Relaxed structures: C2INO

Hydrostatic pressure was applied to C2INO. The atoms and the lattice relaxed at each pressure.

C2INO (P-1), relaxed in HSE06+D3 (VASP):
{"group": "P-1", "cell": {"a": 4.4, "b": 7.177, "c": 7.99, "alpha": 67.49, "beta": 80.47, "gamma": 87.68}, "sites": [["C", "2i", 0.1681, 0.204, 0.1683], ["C", "2i", 0.3064, 0.3377, 0.2345], ["I", "2i", 0.3015, 0.903, 0.2883], ["N", "2i", 0.4186, 0.4397, 0.2904], ["O", "2i", 0.0029, 0.7396, 0.9419]]}

C2INO (P-1), relaxed in rVV10 (our DFT code):
{"group": "P-1", "cell": {"a": 4.175, "b": 7.069, "c": 7.639, "alpha": 67.37, "beta": 79.21, "gamma": 87.94}, "sites": [["C", "2i", 0.1666, 0.211, 0.1654], ["C", "2i", 0.3059, 0.3447, 0.2384], ["I", "2i", 0.3128, 0.8984, 0.2931], ["N", "2i", 0.4244, 0.4456, 0.3009], ["O", "2i", 0.0085, 0.7334, 0.9524]]}

C2INO (P-1), at 2 GPa, relaxed in HSE06+D3 (VASP):
{"group": "P-1", "cell": {"a": 3.984, "b": 6.939, "c": 7.435, "alpha": 68.15, "beta": 77.48, "gamma": 85.64}, "sites": [["C", "2i", 0.1737, 0.2133, 0.1627], ["C", "2i", 0.2916, 0.349, 0.2452], ["I", "2i", 0.3238, 0.9053, 0.2893], ["N", "2i", 0.3959, 0.4485, 0.3156], ["O", "2i", 0.0089, 0.2725, 0.0357]]}

C2INO (P-1), at 2 GPa, relaxed in rVV10 (our DFT code):
{"group": "P-1", "cell": {"a": 3.88, "b": 6.918, "c": 7.363, "alpha": 67.57, "beta": 75.91, "gamma": 84.67}, "sites": [["C", "2i", 0.1735, 0.22, 0.1583], ["C", "2i", 0.2843, 0.3528, 0.2454], ["I", "2i", 0.3374, 0.902, 0.2911], ["N", "2i", 0.3911, 0.4465, 0.3224], ["O", "2i", 0.0108, 0.2783, 0.0263]]}

C2INO (P-1), at 2 GPa, relaxed in r2SCAN+D3(BJ) (our DFT code):
{"group": "P-1", "cell": {"a": 3.911, "b": 6.932, "c": 7.356, "alpha": 67.37, "beta": 76.28, "gamma": 85.33}, "sites": [["C", "2i", 0.1747, 0.2183, 0.1582], ["C", "2i", 0.2927, 0.3514, 0.2422], ["I", "2i", 0.3317, 0.9053, 0.2911], ["N", "2i", 0.4023, 0.4459, 0.3157], ["O", "2i", 0.0109, 0.2763, 0.0292]]}

C2INO (P-1), at 4 GPa, relaxed in HSE06+D3 (VASP):
{"group": "P-1", "cell": {"a": 3.811, "b": 6.839, "c": 7.217, "alpha": 67.97, "beta": 75.54, "gamma": 83.82}, "sites": [["C", "2i", 0.1743, 0.2185, 0.1605], ["C", "2i", 0.2766, 0.3546, 0.2503], ["I", "2i", 0.3405, 0.9072, 0.2892], ["N", "2i", 0.3754, 0.4508, 0.3283], ["O", "2i", 0.0122, 0.2787, 0.0263]]}

C2INO (P-1), at 4 GPa, relaxed in rVV10 (our DFT code):
{"group": "P-1", "cell": {"a": 3.739, "b": 6.819, "c": 7.184, "alpha": 108.87, "beta": 104.5, "gamma": 96.8}, "sites": [["C", "2i", 0.3297, 0.7749, 0.1564], ["C", "2i", 0.4801, 0.3587, 0.7511], ["I", "2i", 0.3591, 0.9038, 0.7095], ["N", "2i", 0.2935, 0.4483, 0.6665], ["O", "2i", 0.0314, 0.7167, 0.0194]]}

C2INO (P-1), at 4 GPa, relaxed in r2SCAN+D3(BJ) (our DFT code):
{"group": "P-1", "cell": {"a": 3.758, "b": 6.819, "c": 7.181, "alpha": 109.18, "beta": 105.0, "gamma": 96.2}, "sites": [["C", "2i", 0.3302, 0.7764, 0.1563], ["C", "2i", 0.4753, 0.3573, 0.7529], ["I", "2i", 0.365, 0.9072, 0.7099], ["N", "2i", 0.2893, 0.4481, 0.6714], ["O", "2i", 0.0339, 0.7178, 0.0213]]}

C2INO (P-1), at 8 GPa, relaxed in HSE06+D3 (VASP):
{"group": "P-1", "cell": {"a": 3.632, "b": 6.68, "c": 6.898, "alpha": 108.66, "beta": 104.09, "gamma": 97.31}, "sites": [["C", "2i", 0.3299, 0.7763, 0.1585], ["C", "2i", 0.4831, 0.3621, 0.7466], ["I", "2i", 0.3544, 0.9076, 0.7101], ["N", "2i", 0.2958, 0.4537, 0.661], ["O", "2i", 0.0253, 0.7163, 0.0181]]}

C2INO (P-1), at 8 GPa, relaxed in rVV10 (our DFT code):
{"group": "P-1", "cell": {"a": 3.558, "b": 6.669, "c": 6.905, "alpha": 108.64, "beta": 102.48, "gamma": 98.18}, "sites": [["C", "2i", 0.3258, 0.7692, 0.1547], ["C", "2i", 0.4909, 0.3666, 0.7484], ["I", "2i", 0.3468, 0.9044, 0.7096], ["N", "2i", 0.2951, 0.4508, 0.6558], ["O", "2i", 0.0207, 0.7122, 0.0125]]}

C2INO (P-1), at 8 GPa, relaxed in r2SCAN+D3(BJ) (our DFT code):
{"group": "P-1", "cell": {"a": 3.578, "b": 6.672, "c": 6.869, "alpha": 108.99, "beta": 102.89, "gamma": 97.71}, "sites": [["C", "2i", 0.3269, 0.7705, 0.1547], ["C", "2i", 0.4861, 0.3649, 0.7489], ["I", "2i", 0.3506, 0.9082, 0.7104], ["N", "2i", 0.2935, 0.4511, 0.6591], ["O", "2i", 0.0237, 0.7123, 0.0141]]}

C2INO (P-1), at 8 GPa, relaxed in LDA (CP2K) (doubtful: it relaxed to a cell whose proportions differ from the given one's by over 8%):
{"group": "P-1", "cell": {"a": 3.375, "b": 6.514, "c": 6.843, "alpha": 107.76, "beta": 100.82, "gamma": 100.15}, "sites": [["C", "2i", 0.3173, 0.7627, 0.1515], ["C", "2i", 0.4984, 0.6295, 0.2513], ["I", "2i", 0.348, 0.9006, 0.7098], ["N", "2i", 0.2917, 0.4481, 0.6508], ["O", "2i", 0.0052, 0.7074, 0.0086]]}
